Relaxed structures: P21/c TaON(11-1) on P2/c MgWO4(11-1)

1 cell of TaON(11-1) on 1 of MgWO4(11-1), with [101] along [101]; the film is strained by +3.9% and +3.0% in the plane and −2.8% along its normal. The learned potential PET-MAD placed the film on the substrate, for up to three pairs of terminations. DFT then relaxed up to 6 Å on each side of the interface, with the rest of the substrate held and the rest of the film rigid, and the same atoms of each slab alone.

The interface (14 Mg, 24 N, 80 O, 24 Ta and 14 W atoms), relaxed in r2SCAN+rVV10:
156
Lattice="6.7404 0 0 3.193 6.5907 0 0 0 51.2" pbc="T T F"
O 6.048 5.071 6.76
O 3.494 5.182 6.778
O 5.245 0.615 7.007
Mg 3.321 0.493 7.54
O 3.658 2.734 7.535
O 1.34 1.026 7.566
W 5.015 4.012 7.765
W 9.805 6.537 7.86
Mg 1.688 3.04 8.117
O 6.362 3.006 8.446
O 8.542 4.996 8.732
O 4.561 5.107 9.103
O 3.582 0.327 9.573
O 6.269 0.431 9.716
O 1.852 2.356 10.026
Mg 6.566 2.302 10.458
W 8.191 5.566 10.504
O 4.555 2.744 10.645
O 6.829 4.425 10.781
W 3.21 1.598 10.928
Mg 4.818 4.832 11.053
O 2.783 4.796 11.413
O 1.838 0.156 11.688
O 4.546 0.265 11.844
O 6.806 2.059 12.51
O 2.771 2.172 12.698
O 5.022 4.12 12.958
W 1.418 0.711 13.447
Mg 3.015 4.068 13.41
O 7.748 4.491 13.576
O 3.249 6.165 13.708
W 6.385 3.355 13.838
Mg 7.982 6.589 13.875
O 5.974 6.536 14.326
O 5.033 1.894 14.587
O 0.997 2.007 14.775
O 3.259 3.804 15.418
O 5.963 3.917 15.606
O 8.215 5.866 15.866
Mg 6.208 5.813 16.318
W 4.611 2.456 16.355
O 4.2 6.236 16.484
O 3.249 1.32 16.616
W 2.838 5.1 16.746
Mg 1.241 1.743 16.783
O 5.974 1.691 17.234
O 8.226 3.639 17.495
O 4.19 3.752 17.683
O 6.452 5.55 18.326
O 9.156 5.663 18.514
O 1.475 1.02 18.774
Mg 6.208 0.968 19.226
W 7.804 4.202 19.263
O 4.2 1.391 19.392
O 6.442 3.065 19.524
W 2.838 0.254 19.654
Mg 4.434 3.488 19.691
O 2.427 3.436 20.142
O 4.678 5.384 20.403
O 7.383 5.497 20.591
O 6.455 0.693 21.239
O 2.422 0.816 21.419
O 4.684 2.746 21.701
Mg 2.684 2.687 22.178
W 4.244 5.946 22.168
O 7.413 3.13 22.294
O 2.904 4.793 22.435
W 6.062 2 22.567
Mg 7.64 5.219 22.598
O 5.632 5.186 23.01
O 4.691 0.52 23.333
O 0.655 0.645 23.507
O 2.883 2.364 24.218
O 5.635 2.547 24.322
O 7.785 4.531 24.614
Mg 5.75 4.484 24.919
W 4.277 1.051 25.078
O 3.794 4.835 25.137
O 6.117 6.516 25.378
W 2.397 3.739 25.501
Mg 0.935 0.53 25.622
O 5.664 0.318 25.968
O 7.863 2.431 26.414
O 4.01 2.477 26.372
N 2.31 4.317 27.325
O 4.334 6.318 27.446
N 4.058 0.369 28.002
O 5.589 3.995 28.248
Ta 9.121 6.092 28.189
O 6.188 1.578 28.397
Ta 4.276 2.265 28.393
Ta 7.611 3.129 28.403
Ta 5.742 5.947 28.773
N 2.341 1.996 29.046
N 7.755 4.976 29.326
O 3.669 5.737 29.667
O 4.441 2.233 30.345
N 7.213 2.863 30.659
N 5.906 6.308 30.747
Ta 2.388 2.037 31.102
Ta 7.343 4.847 31.337
O 2.638 3.976 31.43
Ta 4.029 5.609 31.604
O 8.717 6.511 31.569
Ta 5.819 1.9 31.83
N 5.443 4.174 32.081
N 0.993 0.98 32.253
O 3.76 1.745 32.624
O 7.636 4.588 33.295
N 3.685 5.342 33.66
N 5.958 2.183 33.841
Ta 5.582 4.408 34.092
Ta 0.628 0.735 34.344
O 5.864 6.431 34.319
Ta 4.03 1.453 34.556
O 1.987 2.347 34.581
Ta 2.267 4.373 34.809
N 5.439 0.004 35.059
N 4.164 3.437 35.239
O 6.955 4.191 35.605
O 0.898 0.443 36.275
N 3.688 1.197 36.641
N 2.414 4.629 36.822
Ta 5.585 0.263 37.073
O 5.866 2.286 37.299
Ta 3.823 3.181 37.324
Ta 7.226 3.899 37.537
O 5.183 4.793 37.562
Ta 2.269 0.228 37.789
N 1.894 2.449 38.04
N 7.359 5.883 38.22
O 0.218 0.046 38.586
O 4.093 2.889 39.256
N 6.911 3.647 39.617
N 2.421 0.475 39.798
Ta 2.042 2.724 40.031
O 2.398 4.705 40.178
Ta 7.045 5.653 40.288
O 5.161 0.646 40.544
Ta 3.73 6.266 40.53
Ta 5.475 2.695 40.755
N 5.153 4.876 41.062
N 7.345 1.741 41.182
O 3.375 2.434 41.605
O 7.524 5.176 42.126
N 3.359 6.09 42.532
N 5.584 2.899 42.768
Ta 7.009 1.444 43.169
Ta 5.184 5.006 43.182
O 2.329 0.478 43.382
Ta 3.617 2.162 43.474
Ta 8.511 5.346 43.739
O 1.592 2.708 43.828
N 5.188 0.712 44.104
N 3.623 4.125 44.112
O 6.726 4.971 44.444

The strained slab of P21/c TaON(11-1) alone (24 N, 24 O and 24 Ta atoms), relaxed in r2SCAN+rVV10:
72
Lattice="6.7404 0 0 3.193 6.5907 0 0 0 30.24" pbc="T T F"
O 4.319 6.236 6.603
N 4.218 0.49 6.955
N 2.642 3.898 6.973
O 6.241 1.911 7.214
Ta 9.268 5.852 7.311
Ta 4.231 2.438 7.589
O 5.522 4.128 7.707
Ta 7.548 3.171 7.901
Ta 5.827 6.211 7.89
N 2.265 1.717 8.288
N 7.678 5.131 8.515
O 3.567 5.989 8.914
O 4.467 2.177 9.464
N 7.237 2.884 9.869
N 5.9 6.342 10.008
Ta 2.383 1.939 10.298
O 2.679 3.976 10.522
Ta 7.327 4.945 10.518
Ta 4.006 5.566 10.776
O 8.663 6.514 10.858
Ta 5.811 1.903 11.033
N 5.436 4.15 11.259
N 0.951 0.982 11.441
O 3.759 1.741 11.804
O 7.635 4.584 12.475
N 3.684 5.338 12.84
N 5.957 2.179 13.021
Ta 5.582 4.404 13.272
Ta 0.627 0.731 13.524
O 5.863 6.427 13.499
Ta 4.029 1.449 13.736
O 1.986 2.343 13.761
Ta 2.266 4.369 13.989
N 5.438 0 14.24
N 4.163 3.433 14.42
O 6.954 4.187 14.785
O 0.897 0.439 15.456
N 3.687 1.193 15.821
N 2.413 4.625 16.002
Ta 5.584 0.259 16.253
O 5.865 2.281 16.48
Ta 3.822 3.177 16.505
Ta 7.225 3.895 16.717
O 5.182 4.789 16.742
Ta 2.268 0.224 16.97
N 1.893 2.445 17.22
N 7.359 5.879 17.401
O 0.217 0.042 17.766
O 4.093 2.885 18.436
N 6.91 3.643 18.798
N 2.42 0.471 18.978
Ta 2.041 2.72 19.212
O 2.397 4.701 19.358
Ta 7.044 5.649 19.468
O 5.16 0.642 19.724
Ta 3.729 6.262 19.711
Ta 5.474 2.691 19.935
N 5.152 4.872 20.242
N 7.344 1.737 20.362
O 3.374 2.43 20.785
O 7.523 5.172 21.306
N 3.358 6.086 21.712
N 5.583 2.895 21.948
Ta 7.008 1.44 22.349
Ta 5.183 5.002 22.362
O 2.328 0.474 22.562
Ta 3.616 2.158 22.654
Ta 8.511 5.342 22.919
O 1.591 2.704 23.008
N 5.187 0.708 23.284
N 3.622 4.12 23.292
O 6.726 4.967 23.624
